Relaxed structures from a DFT study of the aqueous equilibrium [OsO4(OH)]⁻ + H2O ⇌ [OsO4(OH)2]²⁻ + H⁺

They can include metastable forms and fragments. Learned potentials proposed many of the starting structures.

A dissolved species (5 O and 1 Os atoms, charge -2, singlet), relaxed in B3LYP-D4 in a continuum of water:
6
pbc="F F F"
Os 0 0 0
O 0.717 1.624 -0.333
O -1.552 0.767 0.393
O 1.206 -0.272 1.274
O -0.72 -1.623 0.335
O 0.348 -0.497 -1.668

A dissolved species (2 H, 6 O and 1 Os atoms, charge -2, singlet), relaxed in B3LYP-D4 in a continuum of water:
9
pbc="F F F"
Os -0.415 0.349 0.323
O -1.438 0.67 -1.082
O -0.447 -1.569 -0.601
O -0.215 1.995 0.884
O 0.993 -0.369 1.134
O 1.056 0.74 -1.167
O -1.653 -0.212 1.425
H 1.914 0.511 -0.781
H 0.205 -2.115 -0.136

A dissolved species (2 H, 6 O and 1 Os atoms, charge -2, singlet), relaxed in B3LYP-D4 in a continuum of water:
9
pbc="F F F"
Os 0.474 -0.312 -0.213
O 1.038 -0.502 -1.858
O -1.075 0.952 -0.951
O -0.482 0.072 1.652
O 1.659 -1.273 0.644
O -0.842 -1.497 -0.254
O 1.158 1.29 0.114
H -0.093 0.885 2.006
H -1.836 0.384 -1.139

A dissolved species with 12 outer waters (26 H, 18 O and 1 Os atoms, charge -2, singlet), relaxed in B3LYP-D4 in a continuum of water:
45
pbc="F F F"
Os -0.033 -0.369 1.236
O -1.459 0.385 0.568
O -0.905 -2.032 0.179
O 0.764 1.03 1.891
O 1.42 -1.427 1.101
O 0.658 0.196 -0.704
O -0.703 -1.066 2.679
H 1.493 -0.258 -0.892
H -0.473 -2.843 0.486
O -3.543 -2.214 0.237
H -2.541 -2.152 0.191
H -3.862 -1.574 -0.417
O -3.586 -1.17 2.821
H -3.672 -1.524 1.905
H -2.621 -1.078 2.928
O 3.88 -0.218 1.051
H 4.334 -0.631 0.301
H 2.997 -0.657 1.074
O -2.764 2.174 -2.127
H -2.09 1.52 -2.418
H -2.279 2.757 -1.503
O -0.796 0.315 -2.91
H -0.235 0.293 -2.078
H -0.234 0.726 -3.584
O 1.379 -3.946 2.244
H 1.402 -3.042 1.856
H 1.779 -4.504 1.562
O 1.192 2.763 -0.885
H 1.444 2.916 -1.808
H 0.985 1.778 -0.83
O 2.094 -2.818 -1.289
H 1.259 -2.726 -1.797
H 1.888 -2.386 -0.434
O 3.587 2.547 0.626
H 3.664 1.576 0.757
H 2.761 2.662 0.108
O -1.259 3.801 -0.358
H -0.344 3.49 -0.588
H -1.277 4.741 -0.593
O -0.51 -2.486 -2.435
H -0.604 -1.602 -2.843
H -0.711 -2.303 -1.475
O -0.974 3.294 2.388
H -0.364 2.536 2.327
H -1.141 3.527 1.448

A dissolved species with 12 outer waters (26 H, 18 O and 1 Os atoms, charge -2, singlet), relaxed in B3LYP-D4 in a continuum of water:
45
pbc="F F F"
Os 0.531 0.93 1.125
O 0.189 1.18 -0.588
O 0.491 -1.105 0.434
O 0.747 2.59 1.61
O 1.362 0.158 2.487
O 2.458 0.885 0.317
O -1.125 0.662 1.657
H 3.084 0.653 1.019
H 0.735 -1.682 1.173
O -1.925 -1.798 -0.421
H -1.717 -2.293 -1.24
H -1.029 -1.474 -0.11
O 3.019 3.209 -0.994
H 2.165 3.494 -1.383
H 2.816 2.363 -0.518
O -1.044 4.219 0.08
H -0.398 3.814 0.691
H -1.758 3.542 0.023
O -0.853 -3.336 -2.537
H -1.049 -3.252 -3.482
H 0.021 -2.877 -2.392
O -2.904 2.131 0.045
H -3.717 2.303 0.543
H -2.38 1.534 0.621
O 1.332 0.561 -3.017
H 0.639 0.697 -3.68
H 0.923 0.839 -2.165
O 3.266 1.664 3.868
H 3.79 1.015 4.36
H 2.602 1.123 3.387
O 0.572 4.096 -2.141
H -0.056 4.172 -1.379
H 0.664 4.999 -2.478
O 1.418 -2.02 -1.905
H 1.449 -1.195 -2.438
H 1.128 -1.692 -1.007
O -1.926 -3.686 1.508
H -0.98 -3.85 1.642
H -1.96 -3.002 0.784
O -1.729 -5.444 -0.892
H -1.885 -4.979 -0.048
H -1.403 -4.74 -1.493
O -1.938 -1.449 3.369
H -1.971 -2.235 2.788
H -1.655 -0.721 2.779

A dissolved species with 12 outer waters (26 H, 18 O and 1 Os atoms, charge -2, singlet), relaxed in B3LYP-D4 in a continuum of water:
45
pbc="F F F"
Os 0.133 0.174 0.937
O -1.238 0.589 -0.086
O 0.064 -1.565 -0.343
O 0.324 1.674 1.782
O 1.79 -0.466 1.2
O 1.127 1.028 -0.744
O -0.681 -0.789 2.126
H 2.064 0.786 -0.694
H 0.755 -2.171 -0.037
O -0.338 0.845 5.027
H -0.5 0.986 5.971
H 0.568 0.449 4.984
O 0.594 3.833 -3.637
H -0.259 4.224 -3.879
H 0.421 2.858 -3.581
O 1.939 -2.442 3.11
H 2.785 -2.897 2.987
H 1.888 -1.805 2.359
O 0.247 -1.691 -3.014
H 0.215 -1.63 -2.016
H 0.338 -0.754 -3.289
O 3.386 1.17 2.742
H 4.302 0.894 2.591
H 2.856 0.626 2.112
O -4.025 -0.967 0.883
H -4.924 -1.286 0.721
H -3.443 -1.586 0.371
O 2.186 -0.249 4.848
H 2.667 0.325 4.209
H 2.089 -1.095 4.354
O -2.423 -2.014 -3.254
H -2.708 -2.459 -4.066
H -1.428 -1.977 -3.288
O 0.965 3.755 -0.794
H 1.024 2.768 -0.723
H 0.84 3.905 -1.754
O -2.366 -2.656 -0.494
H -2.539 -2.552 -1.452
H -1.446 -2.277 -0.386
O 0.198 1.152 -3.249
H -0.776 1.067 -3.13
H 0.555 1.106 -2.315
O -2.496 0.707 -2.568
H -2.597 -0.224 -2.863
H -2.134 0.634 -1.659

A dissolved species with 12 outer waters (26 H, 18 O and 1 Os atoms, charge -2, singlet), relaxed in B3LYP-D4 in a continuum of water:
45
pbc="F F F"
Os 0.264 0.172 -0.214
O -1.257 0.603 -0.964
O -0.24 -1.657 -1.11
O 0.761 1.771 0.321
O 1.873 -0.615 -0.145
O 0.936 0.67 -2.142
O -0.339 -0.457 1.309
H 1.854 0.385 -2.251
H 0.533 -2.239 -1.074
O 2.098 -2.781 1.545
H 2.023 -2.009 0.937
H 2.232 -2.388 2.421
O -0.243 -4.351 1.674
H 0.546 -3.768 1.615
H -1.008 -3.737 1.675
O 3.229 2.823 -0.521
H 3.715 1.975 -0.645
H 2.36 2.54 -0.169
O -1.34 3.381 1.355
H -0.947 4.01 1.979
H -0.575 2.908 0.963
O -1.517 -1.766 -3.491
H -1.234 -0.922 -3.904
H -1.058 -1.75 -2.61
O 4.336 0.297 -0.891
H 3.485 -0.127 -0.629
H 4.969 0.029 -0.208
O -2.458 1.044 2.374
H -1.707 0.499 2.058
H -2.186 1.958 2.129
O -4.185 -0.343 0.588
H -3.685 0.277 1.161
H -3.708 -1.183 0.729
O 2.661 3.698 -3.076
H 2.878 3.402 -2.158
H 3.172 4.512 -3.196
O -3.331 -1.169 3.894
H -3.096 -0.283 3.548
H -2.799 -1.27 4.698
O -2.337 -2.425 1.576
H -1.645 -1.764 1.371
H -2.675 -2.128 2.451
O -0.517 0.745 -4.348
H 0.067 0.738 -3.532
H 0.096 0.692 -5.097

A dissolved species with 12 outer waters (26 H, 18 O and 1 Os atoms, charge -2, singlet), relaxed in B3LYP-D4 in a continuum of water:
45
pbc="F F F"
Os -0.176 0.408 0.265
O -0.827 1.321 -1.082
O -0.906 -1.191 -0.989
O 0.64 1.675 1.118
O 0.727 -0.969 0.967
O 1.47 0.345 -1.095
O -1.636 0.246 1.205
H 2.148 -0.241 -0.726
H -0.364 -1.977 -0.829
O -2.151 -3.766 1.712
H -1.198 -3.811 1.465
H -2.581 -3.282 0.967
O 1.588 2.622 -4.396
H 2.349 2.64 -4.996
H 1.401 1.656 -4.245
O 1.145 0.035 -3.742
H 0.219 -0.283 -3.829
H 1.273 0.111 -2.755
O 2.221 -0.678 3.303
H 1.545 -1.007 3.938
H 1.755 -0.714 2.441
O 2.21 2.875 -1.666
H 1.981 1.942 -1.404
H 2.064 2.88 -2.639
O -3.262 -2.192 -0.285
H -2.397 -1.772 -0.573
H -3.577 -2.672 -1.066
O 0.574 -3.685 1.173
H 0.861 -4.069 0.331
H 0.684 -2.711 1.058
O -1.487 -0.876 -3.554
H -1.638 -1.761 -3.917
H -1.287 -1.023 -2.58
O 0.281 4.502 -0.667
H 0.376 5.338 -1.148
H 0.995 3.911 -1.034
O 0.215 -1.679 4.97
H 0.009 -1.118 5.733
H -0.591 -1.629 4.39
O 0.383 4.861 2.064
H 0.367 4.75 1.082
H 0.438 5.818 2.201
O -1.96 -1.56 3.347
H -2.047 -2.397 2.826
H -1.835 -0.873 2.66

A dissolved species with 12 outer waters (26 H, 18 O and 1 Os atoms, charge -2, singlet), relaxed in B3LYP-D4 in a continuum of water:
45
pbc="F F F"
Os -0.244 -0.1 0.299
O -1.949 -0.2 -0.079
O -0.473 -2.179 0.17
O -0.041 1.637 0.124
O 1.483 -0.54 0.131
O -0.152 -0.225 -1.823
O -0.343 -0.215 2.047
H 0.744 -0.513 -2.057
H 0.402 -2.589 0.247
O 3.025 -2.529 1.225
H 2.835 -3.355 0.755
H 2.518 -1.841 0.734
O -1.239 -2.579 -2.435
H -1.065 -2.763 -1.482
H -0.995 -1.616 -2.42
O 1.94 2.893 -1.465
H 2.567 2.14 -1.524
H 1.264 2.571 -0.835
O -2.296 3.069 0.982
H -2.015 3.944 1.292
H -1.487 2.67 0.595
O 1.291 -2.791 -3.796
H 0.431 -2.774 -3.326
H 1.565 -1.849 -3.869
O -2.613 1.182 2.971
H -2.55 1.907 2.301
H -1.826 0.628 2.786
O 0.222 1.83 -3.507
H 0.818 2.368 -2.945
H -0.07 1.116 -2.877
O 1.314 -2.076 3.438
H 0.716 -1.428 3.017
H 1.939 -2.314 2.718
O -4.741 -0.423 2.204
H -4.001 0.161 2.498
H -5.42 -0.319 2.886
O 3.359 0.467 -1.575
H 2.748 0.035 -0.932
H 4.255 0.29 -1.252
O -2.556 2.21 5.533
H -3.339 1.846 5.971
H -2.584 1.832 4.621
O 2.258 -0.143 -4.067
H 1.552 0.54 -4.046
H 2.754 0.023 -3.235
